Relaxed surfaces of Cu2MgSnS4 (I-42m)

Miller indices refer to the conventional cell with roughly a = 5.6 Å, c = 10.9 Å. A slab's termination, or an adsorbate's site, needn't be the most stable one. Unless it was free, the lattice is the bulk crystal's, which may come from another functional.

A (102) slab with H2O added as an adsorbate (8 Cu, 2 H, 4 Mg, 1 O, 16 S and 4 Sn atoms), relaxed in r2SCAN with the first 16 atoms held:
35
Lattice="5.5223 0 0 0 15.4547 0 0 0 20.2952" pbc="T T F"
S 1.274 5.794 5.736
S 1.424 2.096 5.83
Sn 5.413 7.858 5.87
S 1.321 13.501 6.025
S 1.452 9.726 6.099
Cu 0.34 3.924 6.411
Mg 0.277 0.188 6.517
Cu 0.345 11.549 6.604
Cu 2.584 1.891 7.722
Mg 2.649 5.79 7.738
S 4.06 3.724 7.784
S 4.092 11.444 7.932
S 4.114 7.747 8.017
Cu 2.721 9.554 7.953
Sn 2.692 13.444 7.997
S 3.982 0.063 8.119
S 1.275 1.756 9.652
Sn 5.421 3.758 9.81
Cu 5.494 7.679 9.841
S 1.349 9.509 9.773
S 1.316 5.772 9.876
Mg 5.435 11.494 10.04
S 1.328 13.554 10.029
Cu 5.37 15.397 10.016
Cu 3.098 5.722 11.212
Cu 3.168 13.432 11.406
Mg 2.699 1.673 11.684
S 4.206 7.556 11.69
S 4.075 3.759 11.817
Sn 2.67 9.451 11.905
S 4.216 15.309 11.942
S 4.059 11.514 12.038
H 0.48 0.986 12.832
O 1.125 1.72 12.979
H 0.557 2.509 12.977

A (102) slab (8 Cu, 4 Mg, 16 S and 4 Sn atoms), relaxed in r2SCAN with the first 16 atoms held:
32
Lattice="5.5223 0 0 0 15.4547 0 0 0 20.2952" pbc="T T F"
S 1.274 5.794 5.736
S 1.424 2.096 5.83
Sn 5.413 7.858 5.87
S 1.321 13.501 6.025
S 1.452 9.726 6.099
Cu 0.34 3.924 6.411
Mg 0.277 0.188 6.517
Cu 0.345 11.549 6.604
Cu 2.584 1.891 7.722
Mg 2.649 5.79 7.738
S 4.06 3.724 7.784
S 4.092 11.444 7.932
S 4.114 7.747 8.017
Cu 2.721 9.554 7.953
Sn 2.692 13.444 7.997
S 3.982 0.063 8.119
S 1.227 1.752 9.683
Sn 5.457 3.823 9.795
Cu 5.479 7.71 9.843
S 1.349 9.518 9.774
S 1.332 5.825 9.86
S 1.295 13.547 10.011
Mg 5.409 11.474 10.055
Cu 5.33 15.374 10.065
Cu 3.094 5.727 11.204
Mg 3.031 1.645 11.306
Cu 3.101 13.352 11.384
S 4.211 7.55 11.699
S 4.092 3.781 11.773
Sn 2.634 9.406 11.932
S 4.02 11.471 12.046
S 4.176 15.183 11.961
